Relaxed structures: P63mc CdS(0001)A on R-3c Ga2O3(0001)

4 cells of CdS(0001)A on 3 of Ga2O3(0001), with [1-210] along [10-10]; the film is strained by +4.1% and +4.1% in the plane and −4.0% along its normal. The learned potential PET-MAD placed the film on the substrate, for up to three pairs of terminations. DFT then relaxed up to 6 Å on each side of the interface, with the rest of the substrate held and the rest of the film rigid, and the same atoms of each slab alone.

The interface (28 Cd, 48 Ga, 72 O and 28 S atoms), relaxed in r2SCAN+rVV10:
176
Lattice="0 8.6351 0 -7.4782 -4.3175 0 0 0 53.76" pbc="T T F"
Ga -2.493 -1.439 7.026
Ga -4.986 2.878 7.026
Ga 0 2.878 7.026
O -5.712 -1.377 7.16
O -3.431 0.06 7.161
O -5.817 1.317 7.162
O -0.831 1.317 7.162
O -3.219 2.94 7.16
O -5.924 4.377 7.161
O -0.939 4.377 7.161
O -3.324 5.635 7.162
O -0.726 7.258 7.16
Ga -4.987 -2.879 8.05
Ga -2.494 1.438 8.05
Ga -0.001 5.756 8.05
Ga -4.986 0 8.403
Ga -0.001 0 8.403
Ga -2.493 4.318 8.403
O -6.526 -2.884 9.401
O -4.22 -1.541 9.4
O -6.703 0.106 9.4
O -1.718 0.107 9.4
O -4.033 1.434 9.401
O -6.713 2.776 9.4
O -1.727 2.776 9.4
O -4.21 4.424 9.4
O -1.54 5.751 9.401
Ga -2.494 -1.439 10.257
Ga -4.986 2.879 10.257
Ga -0.001 2.879 10.257
Ga -4.986 -2.878 10.819
Ga -2.493 1.44 10.819
Ga 0 5.757 10.819
O -5.966 -1.439 11.65
O -3.249 -0.129 11.65
O -5.742 1.568 11.65
O -0.756 1.568 11.65
O -3.473 2.878 11.65
O -5.742 4.188 11.65
O -0.756 4.188 11.65
O -3.249 5.886 11.65
O -0.98 7.196 11.65
Ga -4.986 0 12.475
Ga 0 0 12.475
Ga -2.493 4.318 12.475
Ga -2.493 -1.439 13.063
Ga -4.986 2.878 13.063
Ga 0 2.878 13.063
O -6.722 -3.008 13.887
O -4.229 -1.31 13.887
O -6.498 0 13.887
O -1.513 0 13.887
O -4.229 1.31 13.887
O -6.722 3.008 13.887
O -1.736 3.008 13.887
O -4.005 4.318 13.887
O -1.736 5.628 13.887
Ga -4.986 -2.878 14.712
Ga -2.493 1.439 14.712
Ga 0 5.757 14.712
Ga -4.986 0 15.3
Ga 0 0 15.3
Ga -2.493 4.318 15.3
O -5.742 -1.568 16.124
O -3.249 0.129 16.124
O -5.966 1.439 16.124
O -0.98 1.439 16.124
O -3.249 2.749 16.124
O -5.742 4.447 16.124
O -0.756 4.447 16.124
O -3.473 5.757 16.124
O -0.756 7.067 16.124
Ga -2.493 -1.439 16.948
Ga -4.986 2.878 16.948
Ga 0 2.878 16.948
Ga -4.986 -2.878 17.537
Ga -2.493 1.439 17.537
Ga 0 5.757 17.537
O -6.726 -2.765 18.352
O -4.007 -1.44 18.354
O -6.708 -0.125 18.352
O -1.736 -0.127 18.354
O -4.238 1.564 18.356
O -6.496 2.888 18.356
O -1.523 2.888 18.353
O -4.221 4.182 18.356
O -1.735 5.884 18.354
Ga -4.976 -0.008 19.186
Ga -0.011 -0.005 19.186
Ga -2.491 4.329 19.186
Ga -4.985 2.878 19.733
Ga 0 2.878 19.721
Ga -2.493 -1.44 19.772
O -5.771 -1.333 20.596
O -3.464 0.025 20.571
O -0.763 1.347 20.595
O -5.76 1.36 20.648
O -3.283 2.965 20.649
O -5.912 4.308 20.649
O -0.945 4.302 20.596
O -3.275 5.622 20.572
O -0.739 7.306 20.573
Ga -4.974 -2.87 21.598
Ga -2.491 1.424 21.599
Ga -0.013 5.762 21.598
Ga -4.978 0 21.951
Ga -2.496 4.324 21.951
Ga -0.003 8.629 21.951
O -4.252 -1.512 22.754
O -1.675 0.12 22.754
Ga 0 2.878 22.843
O -1.55 5.709 22.753
O -6.541 -2.947 22.856
O -6.641 0.125 22.855
O -4.054 1.361 22.909
O -6.766 2.829 22.908
O -1.773 2.821 22.855
Ga -4.986 2.878 22.874
O -4.138 4.444 22.909
Ga -2.493 -1.44 23.168
S -2.493 -1.44 25.385
Cd -3.658 0.618 26.372
Cd -3.696 5.156 26.363
Cd -0.128 7.17 26.372
S -4.985 2.878 26.874
Cd -0.001 2.875 27.244
S -5.056 -1.426 27.361
S -1.2 0.768 27.366
S -1.227 4.967 27.361
Cd -4.983 2.881 29.56
Cd -4.959 -1.438 29.867
Cd -1.258 0.7 29.872
Cd -1.257 5.06 29.867
S -3.739 0.719 30.501
S 0.001 2.878 30.501
S -3.739 5.037 30.501
S 0.001 7.196 30.501
Cd -3.74 0.719 33.059
Cd -0.001 2.877 33.059
Cd -3.74 5.036 33.059
Cd -0.001 7.195 33.059
S -4.987 -1.44 33.745
S -1.248 0.719 33.745
S -4.987 2.878 33.745
S -1.248 5.037 33.745
Cd -4.985 -1.439 36.304
Cd -1.246 0.72 36.304
Cd -4.985 2.879 36.304
Cd -1.246 5.037 36.304
S -3.739 0.719 36.99
S 0.001 2.878 36.99
S -3.739 5.037 36.99
S 0.001 7.196 36.99
Cd -3.74 0.719 39.548
Cd -0.001 2.877 39.548
Cd -3.74 5.036 39.548
Cd -0.001 7.195 39.548
S -4.987 -1.44 40.233
S -1.248 0.719 40.233
S -4.987 2.878 40.233
S -1.248 5.037 40.233
Cd -5.007 -1.443 42.788
Cd -1.24 0.731 42.789
Cd -4.989 2.873 42.786
Cd -1.24 5.017 42.789
S -0.004 2.874 43.414
S -3.747 0.721 43.468
S -7.474 2.873 43.467
S -3.747 5.026 43.464
Cd -3.487 0.259 45.955
Cd -0.011 2.872 45.988
Cd -3.488 5.484 45.95
Cd -0.527 7.185 45.952
S -5.045 -1.446 46.809
S -1.229 0.753 46.81
S -1.232 4.987 46.815

The strained slab of P63mc CdS(0001)A alone (28 Cd and 28 S atoms), relaxed in r2SCAN+rVV10:
56
Lattice="0 8.6351 0 -7.4782 -4.3175 0 0 0 35.84" pbc="T T F"
S -2.491 7.188 6.956
Cd -3.584 0.443 8.386
Cd -3.584 5.295 8.383
Cd -0.307 7.189 8.387
S -4.982 2.875 8.869
S -5.041 -1.446 9.409
S -1.218 0.76 9.412
Cd 0 2.871 9.37
S -1.217 4.983 9.41
Cd -4.985 2.877 11.47
Cd -4.942 -1.442 11.929
Cd -1.269 0.678 11.931
Cd -1.269 5.072 11.93
S -3.74 0.715 12.526
S -0.001 2.873 12.526
S -3.74 5.032 12.526
S -0.001 7.191 12.526
Cd -3.742 0.714 15.084
Cd -0.003 2.873 15.084
Cd -3.742 5.031 15.084
Cd -0.003 7.19 15.084
S -4.989 -1.444 15.77
S -1.25 0.714 15.77
S -4.989 2.873 15.77
S -1.25 5.032 15.77
Cd -4.986 -1.444 18.329
Cd -1.247 0.715 18.329
Cd -4.986 2.874 18.329
Cd -1.247 5.033 18.329
S -3.74 0.715 19.015
S -0.001 2.873 19.015
S -3.74 5.032 19.015
S -0.001 7.191 19.015
Cd -3.742 0.714 21.573
Cd -0.003 2.873 21.573
Cd -3.742 5.031 21.573
Cd -0.003 7.19 21.573
S -4.989 -1.444 22.258
S -1.25 0.714 22.258
S -4.989 2.873 22.258
S -1.25 5.032 22.258
Cd -5.009 -1.448 24.813
Cd -1.242 0.726 24.814
Cd -4.991 2.868 24.811
Cd -1.242 5.012 24.814
S -0.006 2.869 25.439
S -3.749 0.716 25.493
S -7.476 2.869 25.492
S -3.749 5.021 25.489
Cd -3.489 0.255 27.98
Cd -0.013 2.868 28.013
Cd -3.49 5.479 27.975
Cd -0.529 7.18 27.977
S -5.047 -1.451 28.834
S -1.231 0.748 28.835
S -1.234 4.982 28.84
